Relaxed point defects in AgGaTeS (Cc)

Each is one defect in a periodic cell, named by the atoms that it adds and removes. Nearby atoms may have rearranged, and its site needn't be the most stable one. Unless it was free, the lattice is the bulk crystal's, which may come from another functional.

One Ga vacancy (Ag16Ga15S16Te16), relaxed in r2SCAN+rVV10:
63
Lattice="-8.5185 -8.545 -0.0074 -8.5185 8.545 -0.0074 25.0919 0 -11.1174" pbc="T T T"
Ag 16.488 -7.204 -11.113
Ag 20.815 -2.908 -11.085
Ga 12.592 0.993 -11.06
Ga 21.116 1.055 -11.107
Ag 16.554 1.226 -11.021
Ga 16.899 5.352 -11.024
Ag 12.446 -2.947 -10.905
S 16.739 -5.018 -9.958
S 20.879 -0.783 -9.681
Te 12.645 3.236 -9.717
S 16.66 3.45 -9.733
Te 12.685 -5.401 -9.626
Te 16.754 -1.197 -9.632
Te 8.351 -0.989 -9.575
S 12.5 -0.765 -9.597
Ag 14.774 -3.463 -9.205
Ag 5.848 -1.522 -8.484
Ag 10.134 3.059 -8.465
Ag 10.217 -5.519 -8.402
Ga 10.646 -0.807 -8.262
Ga 14.845 3.336 -8.285
Ga 10.484 7.664 -8.319
Te 14.952 1.028 -7.128
Te 6.467 2.012 -7.09
Te 2.135 -3.124 -6.989
Te 10.738 -3.101 -6.983
S 6.204 -3.384 -6.859
S 1.914 0.959 -6.936
S 10.425 1.06 -6.896
S 6.325 4.494 -6.675
Ag 4.202 1.243 -5.762
Ag 4.124 -7.149 -5.641
Ga 0.022 1.038 -5.607
Ga 4.308 -3.295 -5.538
Ag 8.379 -2.88 -5.536
Ga 8.547 1.242 -5.542
Ga 4.377 5.068 -5.511
Ag -0.166 -2.933 -5.44
Te -4.044 -1.146 -4.341
S 8.32 -0.685 -4.271
Te 4.354 -1.041 -4.229
S -0.082 -0.786 -4.157
Te 0.091 3.223 -4.183
S 4.144 -5.112 -4.111
S 4.12 3.266 -4.129
Te 0.136 -5.265 -3.955
Ag -6.529 -1.106 -3.065
Ga -1.947 -0.877 -2.802
Ga 2.286 3.351 -2.765
Ga -1.984 7.729 -2.799
Ag -2.355 -5.442 -2.674
Ag 2 -1.241 -2.749
Ag -2.273 3.087 -2.733
Ga -6.152 3.423 -2.633
S -6.228 -3.207 -1.594
Te -6.174 -7.376 -1.357
Te -10.336 -3.016 -1.442
S -2.15 0.945 -1.398
Te -6.182 1.134 -1.392
Te -1.855 -3.027 -1.345
S -10.653 0.968 -1.342
S -6.282 5.281 -1.235
Ga -7.999 -3.236 -0.155

Zn in place of one Ga atom (Ag12Ga11S12Te12Zn, charge -1), relaxed in r2SCAN+rVV10:
48
Lattice="4.0274 8.545 -5.5661 -4.0274 8.545 5.5661 8.7504 -4.2725 5.5772" pbc="T T T"
Te 4.369 7.451 -4.17
Ga 6.558 7.615 -2.759
Zn 2.359 11.919 -2.756
Ag 1.98 7.29 -2.738
S 2.167 5.171 -1.378
Te 6.628 5.38 -1.423
Te 2.382 9.68 -1.397
S 6.402 9.426 -1.34
S 2.156 13.728 -1.319
Ga 0.339 5.183 0.034
Ga 8.798 5.263 0.04
Ag 4.26 5.573 0.006
Ga 4.516 9.452 0.012
Ag 0.025 9.829 0.011
Ga 0.338 13.791 0.028
Te 4.62 3.16 1.411
S 0.162 3.381 1.39
S 8.649 3.396 1.419
Te 0.349 7.405 1.4
Te 8.884 7.41 1.428
Te 4.628 11.681 1.372
S 0.132 11.939 1.415
S 4.396 7.641 1.454
Ag 6.501 -1.29 2.827
Ag 2.204 2.95 2.78
Ga 6.819 3.326 2.818
Ag 6.508 7.223 2.789
Ga 2.534 7.587 2.811
Ag 2.234 11.491 2.765
Ga -1.698 11.877 2.806
Ga 6.793 11.858 2.815
Te 6.878 1.134 4.208
S 6.649 5.15 4.236
Te 2.599 5.379 4.192
S 2.386 9.425 4.217
Te -1.638 9.664 4.165
Te 6.879 9.657 4.192
S 6.625 13.691 4.212
Ag 8.732 -2.96 5.557
Ag 4.473 1.252 5.61
Ga 4.79 5.206 5.6
Ag 0.207 5.597 5.595
Ga 0.537 9.502 5.599
Ag 4.489 9.852 5.574
S 4.622 3.378 7.001
Te 4.854 7.42 6.968
S 0.377 7.682 7.016
Ag 6.698 2.947 8.388

Zn in place of one Ga atom (Ag12Ga11S12Te12Zn, charge +1), relaxed in r2SCAN+rVV10:
48
Lattice="4.0274 8.545 -5.5661 -4.0274 8.545 5.5661 8.7504 -4.2725 5.5772" pbc="T T T"
Te 4.367 7.492 -4.2
Ga 6.569 7.606 -2.771
Zn 2.37 11.965 -2.784
Ag 2.028 7.326 -2.727
S 2.17 5.18 -1.413
Te 6.609 5.378 -1.416
S 6.396 9.435 -1.366
Te 2.328 9.702 -1.367
S 2.155 13.756 -1.332
Ga 0.34 5.188 -0.007
Ga 8.797 5.24 0.022
Ag 4.23 5.586 0
Ga 4.526 9.468 -0.002
Ga 0.314 13.802 0.001
Ag -0.039 9.814 0.062
Te 4.62 3.182 1.383
S 0.184 3.397 1.393
S 8.664 3.406 1.449
Te 0.356 7.416 1.379
Te 8.897 7.438 1.384
S 4.401 7.651 1.441
Te 4.615 11.695 1.362
S 0.143 11.957 1.401
Ag 6.506 -1.302 2.818
Ag 2.236 2.965 2.778
Ga 6.808 3.333 2.809
Ag 6.528 7.244 2.758
Ga 2.549 7.611 2.814
Ag 2.23 11.499 2.771
Ga -1.706 11.876 2.778
Ga 6.806 11.87 2.79
Te 6.851 1.114 4.209
S 6.656 5.176 4.201
Te 2.571 5.387 4.184
S 2.398 9.445 4.21
Te -1.636 9.665 4.158
Te 6.855 9.665 4.176
S 6.628 13.692 4.203
Ag 8.732 -2.924 5.53
Ag 4.438 1.266 5.588
Ga 4.786 5.233 5.566
Ag 0.187 5.585 5.614
Ga 0.547 9.5 5.592
Ag 4.477 9.876 5.596
Te 4.841 7.439 6.948
S 4.632 3.39 6.965
S 0.384 7.68 7.01
Ag 6.701 2.956 8.366

Zn in place of one Ga atom (Ag12Ga11S12Te12Zn, atomic moments summing to 0.7 μB), loosely relaxed in r2SCAN+rVV10:
48
Lattice="4.0274 8.545 -5.5661 -4.0274 8.545 5.5661 8.7504 -4.2725 5.5772" pbc="T T T"
Te 4.375 7.479 -4.181
Ga 6.572 7.602 -2.757
Zn 2.37 11.928 -2.774
Ag 2.015 7.302 -2.747
S 2.173 5.171 -1.4
Te 6.616 5.371 -1.416
Te 2.349 9.669 -1.37
S 6.404 9.422 -1.345
S 2.16 13.726 -1.324
Ga 0.347 5.172 0.011
Ga 8.793 5.24 0.029
Ag 4.245 5.565 0.007
Ga 4.531 9.452 0.013
Ga 0.328 13.796 0.014
Ag -0.011 9.798 0.063
Te 4.624 3.165 1.408
S 0.18 3.377 1.396
S 8.655 3.396 1.442
Te 0.361 7.395 1.398
Te 8.897 7.413 1.402
S 4.405 7.636 1.448
Te 4.623 11.68 1.366
S 0.143 11.946 1.403
Ag 6.508 -1.301 2.822
Ag 2.224 2.95 2.79
Ga 6.812 3.324 2.822
Ag 6.524 7.228 2.777
Ga 2.556 7.596 2.823
Ag 2.237 11.49 2.767
Ga -1.699 11.869 2.789
Ga 6.8 11.859 2.8
Te 6.87 1.116 4.215
S 6.658 5.16 4.225
Te 2.59 5.383 4.191
S 2.395 9.433 4.217
Te -1.627 9.66 4.159
Te 6.874 9.657 4.182
S 6.623 13.685 4.207
Ag 8.738 -2.941 5.522
Ag 4.463 1.254 5.604
Ga 4.79 5.222 5.589
Ag 0.2 5.59 5.606
Ga 0.547 9.499 5.603
Ag 4.489 9.864 5.582
S 4.632 3.383 6.983
Te 4.852 7.431 6.961
S 0.383 7.676 7.016
Ag 6.698 2.937 8.381

P in place of one S atom (Ag12Ga12PS11Te12, charge +3), relaxed in r2SCAN+rVV10:
48
Lattice="4.0274 8.545 -5.5661 -4.0274 8.545 5.5661 8.7504 -4.2725 5.5772" pbc="T T T"
Te 4.355 7.461 -4.112
Ga 6.559 7.572 -2.726
Ga 2.628 11.94 -2.261
S 1.995 5.12 -1.368
Te 6.641 5.42 -1.268
Te 2.317 9.586 -1.266
S 6.383 9.318 -1.235
S 2.206 13.843 -1.155
Ga 8.944 5.235 -0.058
Ag 4.071 5.632 -0.115
Ga 4.526 9.446 0.119
Ag -0.064 9.892 0.106
Ga 0.29 13.769 0.134
P -0.668 3.289 1.117
Te 4.619 3.265 1.24
Te 9.505 7.524 1.247
Te 0.302 7.412 1.344
S 8.737 3.427 1.362
S 4.343 7.576 1.444
Te 4.597 11.648 1.461
S 0.169 11.948 1.529
Ga 6.833 3.454 2.636
Ga 6.866 11.814 2.73
Ag 10.734 2.935 2.821
Ag -2.02 7.248 2.812
Ga 2.488 7.56 2.806
Ga -1.757 11.843 2.798
Ag 6.259 7.263 2.968
Ag 2.249 11.53 2.953
Ag 2.843 2.883 3.248
Te 6.752 1.203 3.899
Te 6.989 9.609 4.107
S 6.702 5.17 4.176
Te 2.526 5.372 4.24
S 2.373 9.368 4.232
Te -1.682 9.652 4.218
Ag 4.554 9.909 5.438
Ga 8.803 0.966 5.476
Ag 4.501 1.334 5.503
Ga 4.819 5.215 5.541
Ag 8.737 -3.036 5.585
Ga 0.523 9.475 5.597
Ag 0.259 5.579 5.828
S 4.694 3.383 6.946
Te 4.878 7.472 6.855
S 0.375 7.727 7.096
Ag 2.553 7.184 8.277
S 2.692 5.11 9.658

P in place of one S atom (Ag12Ga12PS11Te12, charge +2, atomic moments summing to 0.7 μB), loosely relaxed in r2SCAN+rVV10:
48
Lattice="4.0274 8.545 -5.5661 -4.0274 8.545 5.5661 8.7504 -4.2725 5.5772" pbc="T T T"
Te 4.356 7.451 -4.105
Ga 6.562 7.569 -2.723
Ga 2.619 11.93 -2.262
S 1.98 5.118 -1.354
Te 6.655 5.425 -1.276
Te 2.316 9.59 -1.255
S 6.372 9.315 -1.228
S 2.197 13.835 -1.155
Ag 4.074 5.648 -0.13
Ag 0.019 1.245 0.027
Ga 8.944 5.234 -0.047
Ga 4.521 9.448 0.132
Ag -0.077 9.89 0.109
Ga 0.285 13.769 0.137
P -0.674 3.283 1.123
Te 4.619 3.258 1.224
Te 9.497 7.535 1.236
S 8.737 3.431 1.365
Te 0.293 7.403 1.363
S 4.351 7.576 1.448
Te 4.602 11.652 1.467
S 0.156 11.948 1.53
Ga 6.824 3.446 2.63
Ga 6.868 11.832 2.732
Ag 10.734 2.937 2.827
Ga 2.49 7.556 2.805
Ga -1.767 11.846 2.809
Ag 2.241 11.534 2.94
Ag 6.284 7.285 2.965
Ag 2.876 2.867 3.248
Te 6.771 1.206 3.89
Te 6.983 9.632 4.11
S 6.727 13.651 4.118
S 6.697 5.174 4.161
Te 2.534 5.371 4.225
S 2.378 9.368 4.229
Te -1.671 9.648 4.202
Ga 8.786 0.96 5.498
Ag 4.517 1.354 5.458
Ga 4.82 5.224 5.536
Ag 4.554 9.905 5.463
Ga 0.526 9.473 5.594
Ag 0.272 5.582 5.795
S 4.688 3.384 6.934
Te 4.878 7.45 6.868
S 0.37 7.721 7.083
Ag 2.54 7.164 8.28
Ag 6.706 2.968 8.393

P in place of one S atom (Ag24Ga24PS23Te24, charge -1), relaxed in r2SCAN+rVV10:
96
Lattice="0.4638 -8.545 11.1396 0.4638 8.545 11.1396 -13.0097 0 -5.5809" pbc="T T T"
Ga -10.48 -0.928 -2.784
S -10.607 0.861 -1.33
Ga -12.509 0.941 -0.02
Ga -3.951 0.978 0.023
Ag -8.517 1.315 0.022
Te -8.154 -1.117 1.386
S -12.654 -0.876 1.405
S -4.113 -0.875 1.417
Te -12.428 3.152 1.371
S -8.38 3.404 1.418
Ga -10.215 -5.194 2.804
Ag -10.564 -1.262 2.776
Ag -2.015 -1.259 2.818
Ga -5.961 -0.951 2.797
Ag -6.3 2.963 2.802
Ga -10.239 3.336 2.779
S -10.38 -3.351 4.158
S -1.872 -3.375 4.198
Te -5.918 -3.152 4.178
S -6.141 0.874 4.21
Te -10.183 1.137 4.166
Te -1.69 1.146 4.18
S -10.395 5.156 4.199
Ga -12.19 -3.432 5.634
Ga -3.718 -3.314 5.588
Ag -8.319 -2.985 5.583
Ag 0.211 -2.973 5.594
Ga -7.992 0.933 5.583
Ag -4.058 1.306 5.596
Ga -12.243 5.23 5.589
Ga -3.718 5.219 5.576
Ag -8.306 5.577 5.583
Te -12.183 -1.124 6.918
Te -12.196 7.457 6.922
Te -7.936 -5.39 6.976
P -12.302 -5.27 6.973
S -3.868 -5.15 6.984
Te -3.687 -1.116 6.967
S -8.157 -0.889 6.992
Te -7.935 3.148 6.957
S -12.41 3.388 6.978
S -3.898 3.398 6.997
S -8.16 7.672 6.98
Ag -10.359 -5.614 8.361
Ag -1.793 -5.525 8.409
Ga -5.728 -5.22 8.355
Ag -6.07 -1.311 8.376
Ga -10.028 -0.958 8.359
Ga -1.486 -0.96 8.379
Ag -10.326 2.965 8.37
Ag -1.801 2.977 8.371
Ga -5.743 3.328 8.373
Ag -6.077 7.252 8.374
S -1.66 -7.669 9.745
Te -5.681 -7.423 9.737
Te -9.926 -3.165 9.735
Te -5.683 1.119 9.744
Te -9.951 5.398 9.726
Te -1.425 5.396 9.739
S -5.882 -3.399 9.776
Te -1.389 -3.126 9.774
S -10.159 0.877 9.776
S -1.643 0.889 9.772
S -5.902 5.159 9.775
Ag 0.394 -7.187 11.133
Ga -7.741 -3.315 11.142
Ga -7.757 5.224 11.146
Ag -3.779 -3.005 11.165
Ga -3.484 0.939 11.159
Ga -12.011 0.96 11.151
Ag -8.074 1.294 11.155
Ag 0.44 1.289 11.173
Ag -3.808 5.581 11.156
Te -7.687 -1.117 12.533
S -12.186 -0.882 12.542
Te -11.953 3.158 12.533
Te -3.444 3.154 12.53
S -7.912 3.391 12.541
Te -3.449 -5.397 12.572
S -3.644 -0.89 12.563
Ga -1.143 -5.199 13.873
Ag -10.092 -1.305 13.922
Ag -1.536 -1.329 13.941
Ga -5.496 -0.944 13.944
Ag -5.836 2.974 13.943
Ga -1.247 3.334 13.943
Te -5.458 -3.154 15.314
Te -9.706 1.121 15.28
Te -1.19 1.119 15.304
S -1.422 -3.403 15.359
S -5.661 0.887 15.351
Ag 0.681 -2.973 16.705
Ga -7.532 0.961 16.711
Ag -3.567 1.307 16.723
Te -3.235 -1.121 18.094
Ga -1.037 -0.946 19.492

P in place of one S atom (Ag24Ga24PS23Te24, charge +1, atomic moments summing to 1.4 μB), relaxed in r2SCAN+rVV10:
96
Lattice="0.4638 -8.545 11.1396 0.4638 8.545 11.1396 -13.0097 0 -5.5809" pbc="T T T"
Ga -10.455 -0.947 -2.776
S -10.615 0.872 -1.352
Ga -12.495 0.951 0
Ga -3.938 0.968 0.038
Ag -8.519 1.301 0.009
Te -8.151 -1.112 1.381
S -12.646 -0.886 1.402
S -4.107 -0.878 1.426
Te -12.433 3.162 1.38
S -8.383 3.385 1.412
Ga -10.218 -5.197 2.77
Ag -10.546 -1.257 2.759
Ag -2.02 -1.261 2.833
Ga -5.955 -0.946 2.804
Ag -6.299 2.982 2.801
Ga -10.24 3.338 2.788
S -10.369 -3.352 4.139
S -1.867 -3.381 4.197
Te -5.915 -3.155 4.177
S -6.134 0.889 4.203
Te -10.183 1.122 4.166
Te -1.685 1.143 4.193
S -10.388 5.159 4.205
Ag -12.511 -7.219 5.634
Ga -12.196 -3.387 5.574
Ga -3.712 -3.326 5.584
Ag -8.314 -2.985 5.569
Ag 0.216 -2.973 5.581
Ga -7.981 0.94 5.583
Ag -4.061 1.302 5.598
Ga -12.243 5.215 5.579
Ga -3.72 5.237 5.602
Ag -8.299 5.57 5.583
Te -12.21 -1.121 6.906
Te -7.93 -5.391 6.967
P -12.313 -5.206 6.99
S -3.873 -5.163 6.986
Te -3.683 -1.118 6.962
S -8.152 -0.896 6.979
Te -7.941 3.152 6.962
S -12.4 3.385 6.979
S -3.889 3.398 6.995
Te -12.189 7.42 6.953
S -8.143 7.66 6.982
Ga -10.027 -0.942 8.323
Ag -10.347 -5.587 8.356
Ag -1.8 -5.565 8.394
Ga -5.724 -5.218 8.366
Ag -6.07 -1.301 8.369
Ga -1.479 -0.945 8.372
Ag -10.323 2.961 8.374
Ag -1.804 2.973 8.38
Ga -5.74 3.332 8.371
Ag -6.063 7.252 8.373
Te -5.672 -7.426 9.745
Te -9.976 -3.164 9.715
Te -1.412 -3.15 9.743
Te -5.687 1.117 9.736
Te -9.943 5.384 9.735
Te -1.426 5.396 9.741
S -1.605 -7.643 9.812
S -5.897 -3.389 9.775
S -10.167 0.863 9.767
S -1.64 0.885 9.78
S -5.894 5.164 9.773
Ga -7.759 -3.335 11.138
Ga -12.017 0.946 11.146
Ag -8.076 1.298 11.131
Ga -7.745 5.213 11.146
Ag -3.796 -3.002 11.154
Ga -3.493 0.945 11.155
Ag 0.443 1.303 11.157
Ag -3.804 5.585 11.156
Te -7.717 -1.119 12.517
S -3.659 -0.896 12.549
Te -11.967 3.159 12.519
Te -3.446 3.158 12.524
S -7.901 3.379 12.54
Te -3.437 -5.382 12.565
S -12.173 -0.878 12.557
Ga -1.175 -5.182 13.921
Ag -10.09 -1.302 13.94
Ag -1.563 -1.306 13.933
Ga -5.508 -0.953 13.931
Ag -5.825 2.976 13.944
Ga -1.248 3.334 13.932
Te -5.456 -3.152 15.318
S -5.669 0.88 15.338
Te -9.703 1.126 15.286
Te -1.195 1.117 15.299
S -1.42 -3.37 15.364
Ag 0.662 -2.959 16.736
Ga -7.513 0.946 16.721
Ag -3.574 1.305 16.709
Te -3.212 -1.091 18.116
Ga -1.006 -0.929 19.527

P in place of one S atom (Ag24Ga24PS23Te24, atomic moments summing to 0.7 μB), relaxed in r2SCAN+rVV10:
96
Lattice="0.4638 -8.545 11.1396 0.4638 8.545 11.1396 -13.0097 0 -5.5809" pbc="T T T"
Ga -10.457 -0.952 -2.77
S -10.612 0.866 -1.343
Ga -12.503 0.946 -0.004
Ga -3.943 0.971 0.038
Ag -8.519 1.306 0.021
Te -8.149 -1.117 1.38
S -12.647 -0.878 1.405
S -4.107 -0.878 1.424
Te -12.422 3.158 1.381
S -8.375 3.393 1.421
Ga -10.219 -5.185 2.775
Ag -10.552 -1.255 2.768
Ag -2.018 -1.267 2.829
Ga -5.96 -0.951 2.8
Ag -6.295 2.973 2.812
Ga -10.233 3.332 2.792
S -10.369 -3.351 4.146
S -1.868 -3.38 4.202
Te -5.913 -3.155 4.177
S -6.133 0.878 4.206
Te -10.181 1.132 4.171
Te -1.683 1.145 4.187
S -10.39 5.161 4.203
Ag -12.51 -7.227 5.613
Ga -12.195 -3.383 5.585
Ga -3.714 -3.316 5.587
Ag -8.31 -2.983 5.574
Ag 0.212 -2.971 5.593
Ga -7.984 0.938 5.58
Ag -4.055 1.305 5.598
Ga -12.241 5.21 5.585
Ga -3.712 5.229 5.594
Ag -8.301 5.569 5.587
Te -12.205 -1.117 6.911
Te -7.93 -5.392 6.975
P -12.306 -5.215 6.976
S -3.87 -5.156 6.983
Te -3.685 -1.119 6.969
S -8.153 -0.892 6.982
Te -7.934 3.148 6.959
S -12.402 3.383 6.986
S -3.89 3.398 6.997
Te -12.185 7.418 6.951
S -8.146 7.66 6.987
Ga -10.031 -0.948 8.325
Ag -10.359 -5.599 8.367
Ag -1.801 -5.555 8.401
Ga -5.717 -5.219 8.366
Ag -6.072 -1.305 8.375
Ga -1.482 -0.949 8.371
Ag -10.316 2.955 8.375
Ag -1.8 2.981 8.376
Ga -5.74 3.329 8.372
Ag -6.061 7.253 8.377
Te -5.671 -7.42 9.745
Te -9.967 -3.169 9.718
Te -5.681 1.117 9.739
Te -9.945 5.384 9.74
Te -1.422 5.402 9.743
S -1.609 -7.646 9.809
S -5.891 -3.393 9.779
Te -1.404 -3.138 9.753
S -10.161 0.857 9.771
S -1.642 0.889 9.771
S -5.893 5.159 9.773
Ga -7.75 -3.339 11.14
Ga -12.015 0.954 11.143
Ag -8.072 1.299 11.138
Ga -7.745 5.221 11.144
Ag -3.791 -2.999 11.165
Ga -3.487 0.946 11.154
Ag 0.439 1.304 11.16
Ag -3.806 5.582 11.159
Te -7.711 -1.122 12.52
Te -11.963 3.153 12.524
Te -3.442 3.156 12.528
S -7.905 3.385 12.539
Te -3.434 -5.387 12.569
S -12.174 -0.876 12.551
S -3.657 -0.888 12.557
Ga -1.165 -5.194 13.908
Ag -10.093 -1.299 13.937
Ag -1.557 -1.314 13.941
Ga -5.503 -0.951 13.937
Ag -5.828 2.978 13.943
Ga -1.247 3.335 13.939
Te -5.453 -3.148 15.32
S -5.668 0.883 15.341
Te -9.69 1.129 15.281
Te -1.194 1.118 15.302
S -1.415 -3.384 15.361
Ag 0.666 -2.963 16.731
Ga -7.511 0.946 16.727
Ag -3.574 1.304 16.719
Te -3.21 -1.104 18.111
Ga -1.01 -0.928 19.521

Bi in place of one S atom (Ag12BiGa12S11Te12, charge -1), loosely relaxed in r2SCAN+rVV10:
48
Lattice="4.0274 8.545 -5.5661 -4.0274 8.545 5.5661 8.7504 -4.2725 5.5772" pbc="T T T"
Te 4.423 7.454 -4.208
Ga 6.58 7.58 -2.757
Ga 2.344 11.879 -2.723
S 2.223 5.331 -1.516
Te 6.603 5.352 -1.422
Te 2.265 9.668 -1.292
S 2.09 13.698 -1.285
S 6.448 9.241 -1.168
Ga 0.459 5.224 -0.007
Ga 8.781 5.279 0.016
Ag 4.227 5.601 -0.027
Ga 4.479 9.413 0.024
Ga 0.274 13.771 0.077
Te 4.585 11.655 1.322
Bi 0.499 3.008 1.414
Te 4.651 3.205 1.374
S 8.658 3.428 1.382
Te 0.312 7.45 1.388
S 0.152 11.934 1.444
Te 8.838 7.428 1.459
S 4.335 7.624 1.471
Ag 10.764 3.174 2.706
Ag 6.518 -1.167 2.817
Ga 6.825 3.349 2.787
Ag 6.437 7.245 2.791
Ga 2.468 7.594 2.817
Ag 2.257 11.467 2.795
Ga 6.733 11.836 2.765
Ga -1.678 11.96 2.824
Ag 2.628 2.843 3.176
Te -1.58 9.68 4.065
S 6.496 13.714 4.063
Te 6.937 1.201 4.204
S 6.59 5.174 4.212
Te 2.585 5.412 4.248
S 2.381 9.414 4.243
Te 6.852 9.671 4.189
Ag 8.648 -3.246 5.215
Ag 4.589 1.325 5.637
Ga 4.774 5.266 5.635
Ag 0.168 5.61 5.588
Ag 8.611 5.593 5.631
Ga 0.515 9.522 5.597
Ag 4.47 9.873 5.57
S 4.608 3.427 7.029
Te 4.885 7.476 6.989
S 0.376 7.696 7.005
Ag 6.685 2.877 8.366

Bi in place of one S atom (Ag12BiGa12S11Te12, charge +1), loosely relaxed in r2SCAN+rVV10:
48
Lattice="4.0274 8.545 -5.5661 -4.0274 8.545 5.5661 8.7504 -4.2725 5.5772" pbc="T T T"
Te 4.391 7.402 -4.094
Ga 6.599 7.557 -2.725
Ga 2.329 11.859 -2.704
S 2.189 5.307 -1.549
Te 6.639 5.332 -1.408
Te 2.294 9.667 -1.255
S 2.084 13.739 -1.338
S 6.448 9.228 -1.144
Ga 0.357 5.217 -0.151
Ag 4.212 5.627 -0.095
Ga 0.252 13.769 0.023
Ga 8.792 5.287 0.055
Ga 4.506 9.446 0.092
Te 4.68 3.215 1.308
Te 0.269 7.409 1.345
S 8.651 3.419 1.386
Te 4.606 11.701 1.372
S 0.14 11.943 1.416
Bi 0.661 3.137 1.531
Te 8.865 7.456 1.464
S 4.347 7.602 1.459
Ga -1.745 11.988 2.704
Ag 6.477 -1.237 2.793
Ag 10.7 3.197 2.758
Ga 6.831 3.365 2.784
Ag 6.447 7.27 2.811
Ga 2.459 7.565 2.753
Ag 2.232 11.463 2.783
Ga 6.763 11.907 2.809
Ag -2.035 7.295 2.858
Ag 2.867 2.797 3.282
Te -1.601 9.766 4.116
Te 6.845 1.166 4.151
S 6.575 5.173 4.205
Te 2.49 5.374 4.198
S 2.357 9.377 4.186
Te 6.826 9.707 4.184
S 6.593 13.771 4.191
Ag 8.791 -3.367 5.293
Ag 4.427 9.898 5.535
Ga 4.736 5.226 5.59
Ag 0.105 5.608 5.601
Ag 8.609 5.597 5.607
Ga 0.557 9.494 5.605
Ag 4.551 1.365 5.663
Te 4.801 7.463 6.916
S 4.619 3.449 7.048
S 0.36 7.674 6.993

Bi in place of one S atom (Ag12BiGa12S11Te12, charge +3), loosely relaxed in r2SCAN+rVV10:
48
Lattice="4.0274 8.545 -5.5661 -4.0274 8.545 5.5661 8.7504 -4.2725 5.5772" pbc="T T T"
Te 4.401 7.413 -4.079
Ag 2.026 7.47 -2.749
Ga 6.635 7.523 -2.729
Ga 2.274 11.889 -2.619
S 2.226 5.269 -1.563
Te 6.667 5.331 -1.378
S 2.083 13.784 -1.302
S 6.396 9.271 -1.225
Te 2.244 9.66 -1.173
Ga 0.382 5.315 -0.224
Ag 4.233 5.595 -0.061
Ga 0.219 13.778 0.023
Ga 8.827 5.255 0.069
Ga 4.516 9.446 0.122
Te 4.671 3.198 1.32
S 8.694 3.403 1.433
Te 0.296 7.402 1.361
Te 4.609 11.708 1.384
S 0.156 11.947 1.405
Bi 0.614 3.204 1.548
Te 8.886 7.479 1.45
S 4.38 7.585 1.464
Ga -1.741 11.936 2.677
Ag 6.48 -1.298 2.785
Ga 6.84 3.347 2.774
Ag 6.483 7.285 2.827
Ga 2.513 7.593 2.778
Ag 2.237 11.479 2.785
Ga 6.792 11.92 2.811
Ag 2.814 2.84 3.256
Te 6.836 1.125 4.145
Te -1.598 9.724 4.102
S 6.595 5.168 4.172
Te 2.447 5.383 4.198
S 2.381 9.402 4.192
Te 6.811 9.708 4.179
S 6.644 13.764 4.228
Ag 8.834 -3.321 5.352
Ag 4.478 1.299 5.573
Ga 4.741 5.218 5.552
Ga 0.563 9.489 5.595
Ag 4.44 9.891 5.577
Ag 0.092 5.593 5.663
Ag 8.532 5.551 5.694
Te 4.794 7.44 6.901
S 4.603 3.407 6.974
S 0.382 7.677 6.996
Ag 6.662 2.99 8.375

Bi in place of one S atom (Ag12BiGa12S11Te12, atomic moments summing to 0.7 μB), loosely relaxed in r2SCAN+rVV10:
48
Lattice="4.0274 8.545 -5.5661 -4.0274 8.545 5.5661 8.7504 -4.2725 5.5772" pbc="T T T"
Te 4.406 7.423 -4.158
Ga 6.586 7.558 -2.747
Ga 2.328 11.859 -2.713
S 2.208 5.32 -1.535
Te 6.62 5.337 -1.415
Te 2.272 9.667 -1.269
S 2.085 13.711 -1.318
S 6.434 9.229 -1.165
Ga 0.4 5.232 -0.094
Ag 4.219 5.613 -0.058
Ga 8.789 5.278 0.03
Ga 0.261 13.768 0.042
Ga 4.484 9.429 0.06
Te 4.67 3.208 1.336
S 8.65 3.421 1.383
Te 0.292 7.418 1.366
Te 4.59 11.682 1.351
S 0.148 11.943 1.427
Bi 0.586 3.084 1.481
Te 8.853 7.435 1.454
S 4.339 7.612 1.467
Ag 10.734 3.183 2.726
Ag 6.497 -1.203 2.8
Ga 6.827 3.363 2.788
Ag 6.444 7.259 2.8
Ga 2.461 7.574 2.787
Ag 2.241 11.458 2.791
Ga 6.747 11.874 2.787
Ga -1.705 11.971 2.767
Ag 2.785 2.828 3.264
Te -1.572 9.71 4.064
S 6.559 13.743 4.137
Te 6.879 1.184 4.176
S 6.587 5.178 4.21
Te 2.541 5.402 4.243
S 2.371 9.391 4.217
Te 6.837 9.689 4.184
Ag 8.76 -3.31 5.239
Ag 4.552 1.335 5.646
Ga 4.765 5.25 5.619
Ag 0.125 5.607 5.596
Ag 8.611 5.589 5.635
Ga 0.535 9.507 5.599
Ag 4.451 9.878 5.558
S 4.608 3.433 7.032
Te 4.849 7.468 6.96
S 0.367 7.684 6.998
Ag 6.688 2.929 8.381

Bi in place of one S atom (Ag12BiGa12S11Te12, charge +2, atomic moments summing to 0.7 μB), loosely relaxed in r2SCAN+rVV10:
48
Lattice="4.0274 8.545 -5.5661 -4.0274 8.545 5.5661 8.7504 -4.2725 5.5772" pbc="T T T"
Te 4.407 7.399 -4.097
Ga 6.626 7.53 -2.73
Ga 2.311 11.869 -2.671
S 2.214 5.292 -1.558
Te 6.647 5.324 -1.393
S 2.086 13.76 -1.333
S 6.435 9.243 -1.188
Te 2.277 9.658 -1.214
Ga 0.386 5.275 -0.175
Ag 4.222 5.602 -0.072
Ga 0.238 13.765 0.011
Ga 8.804 5.265 0.054
Ga 4.524 9.444 0.104
Te 4.688 3.2 1.321
S 8.682 3.408 1.408
Te 0.294 7.415 1.361
Te 4.609 11.703 1.37
S 0.152 11.944 1.409
Bi 0.658 3.155 1.53
Te 8.882 7.456 1.455
S 4.373 7.591 1.457
Ga -1.74 11.965 2.689
Ag 6.488 -1.259 2.787
Ag 10.753 3.197 2.784
Ga 6.849 3.354 2.783
Ag 6.472 7.282 2.82
Ga 2.502 7.577 2.769
Ag 2.241 11.467 2.78
Ga 6.777 11.911 2.803
Ag 2.854 2.817 3.278
Te -1.598 9.754 4.117
Te 6.851 1.143 4.155
S 6.593 5.171 4.187
Te 2.47 5.378 4.199
S 2.371 9.389 4.188
Te 6.821 9.709 4.176
S 6.612 13.767 4.201
Ag 8.804 -3.354 5.312
Ag 4.436 9.896 5.549
Ag 4.522 1.325 5.625
Ga 4.745 5.222 5.568
Ag 0.094 5.601 5.627
Ga 0.565 9.491 5.602
Ag 8.579 5.569 5.655
Te 4.802 7.453 6.903
S 4.615 3.428 7.008
S 0.378 7.672 6.992
Ag 6.692 3.021 8.411
